Relaxed surfaces of Ti3C2Hg2 (R-3m)

Miller indices refer to the conventional cell with roughly a = 3.1 Å, c = 36.6 Å. A slab's termination, or an adsorbate's site, needn't be the most stable one. Unless it was free, the lattice is the bulk crystal's, which may come from another functional.

A (0001) slab (2 C, 2 Hg and 3 Ti atoms), relaxed in r2SCAN:
7
Lattice="3.1291 0 0 -1.5646 2.7099 0 0 0 24.01" pbc="T T F"
Hg 0 0 7.349
Ti 1.565 0.903 9.701
C 0 1.807 10.701
Ti 0 0 12.005
C 1.565 0.903 13.308
Ti 0 1.807 14.309
Hg 0 0 16.661

A (01-15) slab (10 C, 10 Hg and 15 Ti atoms), relaxed in r2SCAN with the first 13 atoms held:
35
Lattice="3.1291 0 0 1.5646 12.7152 0 0 0 26.5922" pbc="T T F"
C 3.129 9.259 11.147
Hg 3.129 5.476 11.643
Ti 1.565 7.98 11.628
Hg 3.129 2.426 12.416
Ti 3.129 12.637 12.431
C 1.565 11.359 12.912
Ti 3.129 9.828 13.296
C 1.565 8.296 13.68
Hg 1.565 4.514 14.176
Ti 3.129 7.018 14.161
Hg 1.565 1.464 14.95
Ti 1.565 11.675 14.964
C 3.129 10.396 15.445
Hg 3.129 4.2 7.141
Ti 1.565 1.766 7.565
C 3.129 0.519 7.831
Ti 3.129 11.734 8.399
C 1.565 10.227 8.617
Hg 1.564 6.481 8.869
Ti 3.129 8.974 9.086
Ti 3.129 0.902 9.945
Hg 1.565 3.462 9.886
C 3.129 12.302 10.405
Ti 1.565 10.792 10.79
Ti 1.564 8.863 15.802
C 3.129 7.353 16.187
Ti 1.564 6.038 16.647
Hg 3.129 3.478 16.706
Ti 3.129 10.681 17.506
Hg 3.129 0.459 17.723
C 1.565 9.428 17.975
Ti 3.129 7.921 18.193
C 1.564 6.421 18.762
Ti 3.129 5.174 19.027
Hg 1.564 2.74 19.451

A (01-18) slab (10 C, 10 Hg and 15 Ti atoms), relaxed in r2SCAN:
35
Lattice="3.1291 0 0 0 13.9104 0 0 0 24.6397" pbc="T T F"
Hg 1.565 10.878 7.342
Hg 1.565 0.139 7.444
Ti 0 8.339 7.546
C 1.565 7.058 7.622
C 1.565 3.959 7.818
Ti 0 5.482 7.901
Ti 0 2.646 8.02
Ti 1.565 7.033 9.773
Hg 0 12.616 9.787
C 0 5.654 9.985
C 0 2.501 10.097
Ti 1.565 4.093 10.063
Hg 0 9.555 10.085
Ti 1.565 1.167 10.316
Ti 0 5.586 12.052
Hg 1.565 11.173 12.154
Ti 0 2.648 12.32
C 1.565 4.224 12.269
C 1.565 1.072 12.371
Hg 1.565 8.034 12.486
Ti 0 13.621 12.588
Ti 1.565 4.129 14.324
C 0 2.795 14.543
Ti 1.565 1.203 14.576
Hg 0 9.652 14.555
C 0 13.553 14.655
Hg 0 6.59 14.853
Ti 1.565 12.173 14.867
Ti 0 2.65 16.619
Ti 0 13.725 16.739
C 1.565 1.337 16.822
C 1.565 12.149 17.018
Ti 0 10.867 17.094
Hg 1.565 5.157 17.196
Hg 1.565 8.329 17.298

A (0 1 -1 11) slab (10 C, 10 Hg and 15 Ti atoms), relaxed in r2SCAN:
35
Lattice="3.1291 0 0 1.5646 15.4922 0 0 0 24.8294" pbc="T T F"
Hg 1.564 8.578 7.251
Ti 3.129 10.851 8.18
C 1.564 12.166 8.181
Ti 3.129 13.648 8.511
C 1.564 15.238 8.483
Ti 1.564 1.024 8.583
Hg 3.129 3.551 8.599
Hg 3.129 6.534 9.244
Ti 1.565 8.973 10.206
C 3.129 10.331 10.197
Ti 1.565 11.919 10.426
C 3.129 13.476 10.599
Ti 1.565 14.872 10.602
Hg 1.564 1.814 11.249
Hg 1.565 4.818 11.375
Ti 3.129 7.18 12.208
C 1.565 8.559 12.211
Ti 3.129 10.128 12.415
C 1.564 11.696 12.619
Ti 3.129 13.076 12.622
Hg 1.564 15.438 13.455
Hg 3.129 2.949 13.581
Ti 1.565 5.383 14.228
C 3.129 6.78 14.231
Ti 1.565 8.337 14.404
C 3.129 9.924 14.633
Ti 1.565 11.283 14.623
Hg 3.129 13.722 15.585
Hg 1.565 1.212 16.231
Ti 3.129 3.739 16.246
C 1.565 5.017 16.346
Ti 3.129 6.608 16.318
C 1.565 8.089 16.649
Ti 3.129 9.405 16.65
Hg 1.565 11.677 17.578

A (1 0 -1 10) slab (10 C, 10 Hg and 15 Ti atoms), relaxed in r2SCAN:
35
Lattice="3.1291 0 0 0 14.929 0 0 0 28.9633" pbc="T T F"
Hg 0 1.196 7.587
Hg 1.565 5.279 9.508
Ti 1.565 2.455 9.592
C 0 13.009 9.733
Ti 0 14.888 10.335
C 0 2.125 10.834
Ti 1.565 12.522 10.761
Ti 0 4.044 11.642
Hg 0 6.986 11.648
C 1.565 14.421 11.717
Ti 1.565 1.639 12.355
Hg 0 11.061 12.818
C 1.565 3.779 12.98
Ti 0 14.148 13.08
C 0 1.144 13.849
Ti 1.565 5.691 13.799
Hg 1.565 8.677 13.791
Ti 0 3.279 14.482
C 0 5.414 15.115
Ti 1.565 0.867 15.164
Hg 1.565 12.81 15.172
Ti 0 7.34 15.883
C 1.565 2.78 15.983
Hg 0 10.427 16.145
Ti 1.565 4.92 16.608
C 1.565 7.067 17.246
Ti 0 2.514 17.321
Hg 0 14.502 17.315
C 0 4.433 18.13
Ti 1.565 8.965 18.202
Ti 0 6.6 18.628
C 0 8.479 19.231
Ti 1.565 4.104 19.372
Hg 1.565 1.28 19.455
Hg 0 5.363 21.376

A (10-17) slab (10 C, 10 Hg and 15 Ti atoms), relaxed in r2SCAN:
35
Lattice="3.1291 0 0 -1.5646 13.4633 0 0 0 28.6422" pbc="T T F"
Hg 0 1.659 7.18
C 1.564 11.691 8.762
Ti 1.565 2.565 9.362
Hg 1.564 5.348 9.735
Ti 0 11.04 9.696
Ti 1.565 13.441 9.675
C 0 2.032 10.532
C 0 12.749 10.957
Hg 1.564 9.21 11.445
Ti 0 3.784 11.668
Ti 1.564 1.287 11.954
Hg 0 6.703 12.13
Ti 1.565 12.247 12.258
C 1.565 3.283 12.931
C 0 0.544 13.343
Ti 1.565 5.048 14.037
Hg 0 10.549 14.037
Ti 0 2.545 14.321
Ti 1.564 0.043 14.605
Hg 1.565 8.005 14.606
C 0 4.547 15.299
C 1.565 1.808 15.711
Ti 0 6.307 16.384
Hg 1.564 11.851 16.513
Ti 1.565 3.804 16.688
Ti 0 1.307 16.975
Hg 0 9.344 17.197
C 1.565 5.805 17.686
C 0 3.059 18.11
Ti 1.565 7.514 18.947
Hg 0 13.206 18.907
Ti 0 5.114 18.968
Ti 1.565 2.526 19.28
C 0 6.863 19.88
Hg 0 3.432 21.463

A (11-29) slab (16 C, 16 Hg and 24 Ti atoms), relaxed in r2SCAN with the first 21 atoms held:
56
Lattice="5.4198 0 0 -0.9033 12.7793 0 0 0 26.1205" pbc="T T F"
Hg 1.807 4.427 10.985
Ti 4.516 9.331 11.24
Hg 2.71 1.456 11.494
C 2.71 10.536 11.716
Ti 0 6.599 11.843
Ti 0.903 11.489 12.092
C 3.613 7.552 12.22
Hg 4.516 3.852 12.441
Ti 1.807 8.757 12.695
Hg 0 0.882 12.95
C 0 9.961 13.171
Ti 2.71 6.025 13.299
Ti 3.613 10.914 13.547
C 0.903 6.978 13.675
Hg 1.807 3.278 13.896
Ti 4.516 8.182 14.15
Hg 2.71 0.307 14.405
C 2.71 9.387 14.626
Ti 0 5.45 14.754
Ti 0.903 10.339 15.002
C 3.613 6.403 15.13
Ti 2.453 8.152 7.645
C -0.185 12.248 7.553
Ti 4.518 0.361 7.838
Hg 1.71 5.437 8.047
C 0.88 9.16 7.964
Hg 2.705 2.625 8.265
Ti 4.623 10.493 8.451
C 2.776 11.7 8.862
Ti -0.006 7.711 8.997
Ti 0.936 12.648 9.096
C 3.6 8.704 9.255
Hg 4.474 5.005 9.407
Ti 1.83 9.911 9.802
Hg 0.022 2.135 9.887
C 0.028 11.109 10.255
Ti 2.703 7.166 10.394
Ti 3.63 12.084 10.693
C 0.905 8.129 10.792
Hg 4.471 2.612 15.413
Ti 1.793 7.597 15.568
Hg -0.852 12.511 15.847
C -0.001 8.834 16.101
Ti 2.689 4.839 16.184
Ti 3.589 9.778 16.455
C 0.892 5.822 16.657
Ti 4.475 7.063 16.961
Hg 1.711 2.129 17.15
C 2.724 8.226 17.525
Hg 1.868 12.022 17.461
Ti -0.232 4.337 17.584
Ti 1.019 9.269 17.798
C 3.577 5.412 17.946
Ti 1.961 6.534 18.295
Hg 4.389 1.655 18.657
Hg 4.59 11.233 18.888
